Relaxed crystal structures

Cs2Ga2Sb2O7 (P-3m1), relaxed in r2SCAN:
{"group": "P-3m1", "cell": {"a": 5.821, "c": 9.115}, "sites": [["Cs", "2d", "1/3", "2/3", 0.4044], ["Ga", "2c", 0, 0, 0.1958], ["Sb", "2d", "1/3", "2/3", 0.8465], ["O", "1a", 0, 0, 0], ["O", "6i", 0.1711, 0.8289, 0.7277]]}

SrGaSbO5 (C2/c), relaxed in r2SCAN:
{"group": "C2/c", "cell": {"a": 6.874, "b": 9.287, "c": 7.382, "beta": 113.97}, "sites": [["Sr", "4e", 0, 0.3346, 0.25], ["Ga", "4e", 0, 0.6894, 0.25], ["Sb", "4a", 0, 0, 0], ["O", "4e", 0, 0.0702, 0.25], ["O", "8f", 0.0996, 0.1987, 0.5992], ["O", "8f", 0.1977, 0.4392, 0.919]]}

SrGaSbO5 (P-1), no spin, relaxed in r2SCAN:
{"group": "P-1", "cell": {"a": 5.832, "b": 5.7, "c": 7.375, "alpha": 101.88, "beta": 105.84, "gamma": 107.25}, "sites": [["Sr", "2i", 0.6746, 0.345, 0.2239], ["Ga", "2i", 0.3158, 0.6926, 0.2637], ["Sb", "1a", 0, 0, 0], ["Sb", "1b", 0, 0, 0.5], ["O", "2i", 0.9191, 0.0606, 0.2419], ["O", "2i", 0.8874, 0.2916, 0.5854], ["O", "2i", 0.6941, 0.0833, 0.8852], ["O", "2i", 0.7694, 0.6264, 0.923], ["O", "2i", 0.3543, 0.255, 0.5825]]}
